Relaxed structures: amorphous SiO2/HfO2 with an oxide layer of 50% Li and 50% Ra

Each slab has the added oxide between SiO2 below and HfO2 above. Learned potentials melted, quenched and relaxed it. DFT then relaxed only its middle, for up to 12 steps.

A slab (Hf24Li4O102Ra4Si24), relaxed in r2SCAN:
158
Lattice="10.5 0 0 0 10.5 0 0 0 29" pbc="T T F"
O 0.847 8.879 5.252
O 0.932 1.259 5.467
O 0.265 6.257 5.579
O 2.784 7.264 5.594
Si 1.23 7.497 6.022
Si 0.783 10.255 6.103
O 1.045 3.868 6.172
O 8.918 4.305 6.241
O 5.348 8.243 6.204
O 4.71 5.647 6.332
Si 10.377 4.962 6.485
Si 4.135 7.156 6.451
Si 1.398 2.364 6.596
O 9.794 10.191 6.699
O 8.168 1.87 6.822
O 2.973 2.084 6.898
O 4.761 0.127 6.988
O 6.418 3.913 7.019
O 2.071 10.156 7.121
Si 7.937 3.423 7.196
O 7.31 9.97 7.204
Si 5.804 9.42 7.272
Si 8.584 0.428 7.446
Si 3.33 0.616 7.527
Si 5.347 4.935 7.647
O 1.03 7.616 7.651
O 0.608 2.029 7.977
O 10.328 5.417 8.048
O 3.703 7.353 8.01
O 4.253 4.157 8.557
O 5.888 6.121 8.669
O 8.192 3.64 8.769
Si 0.256 6.779 8.816
O 5.713 8.797 8.776
O 9.165 0.664 8.968
O 3.46 0.611 9.135
Si 4.938 7.411 9.066
O 9.373 7.569 9.155
Si 10.415 1.615 9.4
O 1.349 6.581 9.967
O 10.261 3.072 10.132
Si 4.251 3.899 10.214
Si 8.948 4.056 10.176
O 4.074 7.356 10.437
O 0.488 0.517 10.471
Si 4.092 0.866 10.593
O 3.773 2.443 10.731
O 9.136 5.646 10.695
Si 8.848 7.33 10.681
O 5.693 0.451 10.751
O 3.194 4.94 10.85
Si 2.683 6.498 10.889
O 5.678 4.01 10.992
O 7.308 7.645 11.118
O 8.127 3.432 11.399
O 9.772 8.508 11.402
Si 10.056 10.118 11.531
O 8.553 0.342 11.59
O 3.221 0.057 11.725
Si 6.929 0.441 11.896
Si 6.707 3.451 12.164
O 2.421 7.028 12.339
Li 3.711 8.369 12.261
O 6.577 1.85 12.642
Si 6.821 7.955 12.715
O 0.608 10.237 12.788
O 6.694 9.679 12.894
Si 2.181 0.17 13.027
O 5.28 7.697 13.087
O 6.722 4.309 13.478
Li 8.59 4.964 13.526
O 7.943 7.309 13.624
O 2.142 1.651 13.673
Ra 3.833 5.506 13.99
O 2.906 9.594 14.024
Li 4.958 9.436 14.062
O 9.745 3.55 14.374
Hf 0.583 2.289 14.901
O 9.81 0.92 15.613
Ra 7.626 2.561 15.708
O 5.669 5.973 15.671
O 1.883 3.284 16.029
O 4.884 3.486 16.012
O 4.526 0.191 16.133
Hf 2.687 9.333 16.078
O 3.428 7.534 16.25
Ra 7.57 7.52 16.203
Hf 3.446 2.04 16.289
O 1.767 0.703 16.405
Si 5.426 4.856 16.755
O 0.889 8.741 16.803
Hf 10.405 0.229 17.453
O 6.721 4.677 17.694
O 9.283 6.012 17.788
O 4.317 5.345 17.887
O 9.307 1.854 18.013
O 1.579 5.989 18.003
O 3.768 1.88 18.134
O 9.249 9.057 18.059
O 3.411 9.284 18.126
Hf 5.106 0.136 18.238
Hf 3.203 7.066 18.242
Hf 0.157 7.395 18.251
O 6.499 9.242 18.371
O 6.457 1.536 18.724
O 1.079 0.464 19.128
Ra 1.72 3.455 19.287
Hf 8.467 5.422 19.54
O 1.671 7.998 19.482
Hf 8.152 2.124 19.632
Hf 5.488 5.298 19.641
O 7.002 6.831 19.578
Hf 7.98 8.839 19.655
Hf 2.413 9.771 19.847
Li 4.974 2.217 19.881
O 7.044 3.972 20.016
O 4.284 6.985 19.989
O 4.268 0.181 20.126
O 8.756 0.206 20.148
O 9.57 3.749 20.105
O 9.497 7.286 20.081
O 4.275 3.855 20.212
O 2.896 2.02 21.78
O 8.143 2.018 21.777
O 2.891 5.512 21.783
O 8.14 5.512 21.784
O 2.894 9.011 21.784
O 8.143 9.009 21.782
O 0.169 2.014 21.977
O 5.42 2.013 21.973
O 0.166 5.513 21.986
O 5.418 5.512 21.98
O 0.169 9.011 21.98
O 5.419 9.012 21.977
Hf 4.307 0.263 22.266
Hf 9.557 0.263 22.264
Hf 4.303 3.762 22.265
Hf 9.554 3.763 22.27
Hf 4.304 7.26 22.267
Hf 9.554 7.263 22.273
Hf 1.641 2.014 23.364
Hf 6.891 2.014 23.361
Hf 1.64 5.511 23.369
Hf 6.889 5.511 23.367
Hf 1.64 9.011 23.368
Hf 6.889 9.011 23.365
O 2.934 0.265 23.736
O 8.183 0.265 23.731
O 2.932 3.762 23.739
O 8.182 3.762 23.741
O 2.931 7.262 23.738
O 8.181 7.263 23.743
O 0.494 0.264 23.791
O 5.744 0.265 23.79
O 0.491 3.761 23.796
O 5.741 3.761 23.79
O 0.491 7.265 23.8
O 5.741 7.263 23.793
